Relaxed crystal structures

HoCoC2 (Amm2), relaxed in r2SCAN:
{"group": "Amm2", "cell": {"a": 3.527, "b": 4.461, "c": 5.943}, "sites": [["Ho", "2a", 0, 0, 0], ["Co", "2b", 0.5, 0, 0.3845], ["C", "4e", 0.5, 0.1542, 0.693]]}

CoSn3 (Cmmm), relaxed in r2SCAN:
{"group": "Cmmm", "cell": {"a": 4.487, "b": 12.848, "c": 3.085}, "sites": [["Co", "2a", 0, 0, 0], ["Sn", "2c", 0.5, 0, 0.5], ["Sn", "4j", 0, 0.1744, 0.5]]}

CoGa3 (Cmmm), relaxed in r2SCAN:
{"group": "Cmmm", "cell": {"a": 3.979, "b": 11.799, "c": 2.654}, "sites": [["Co", "2a", 0, 0, 0], ["Ga", "2c", 0.5, 0, 0.5], ["Ga", "4j", 0, 0.1761, 0.5]]}

CoGe3 (Cmmm), relaxed in r2SCAN:
{"group": "Cmmm", "cell": {"a": 4.23, "b": 10.985, "c": 2.751}, "sites": [["Co", "2a", 0, 0, 0], ["Ge", "2c", 0.5, 0, 0.5], ["Ge", "4j", 0, 0.1864, 0.5]]}

CoZn2Ga (Cmmm), relaxed in r2SCAN:
{"group": "Cmmm", "cell": {"a": 4.012, "b": 12.231, "c": 2.527}, "sites": [["Co", "2a", 0, 0, 0], ["Zn", "4j", 0, 0.1775, 0.5], ["Ga", "2c", 0.5, 0, 0.5]]}

CoGa2Al (Cmmm), relaxed in r2SCAN:
{"group": "Cmmm", "cell": {"a": 3.979, "b": 11.693, "c": 2.669}, "sites": [["Co", "2a", 0, 0, 0], ["Ga", "4j", 0, 0.1751, 0.5], ["Al", "2c", 0.5, 0, 0.5]]}
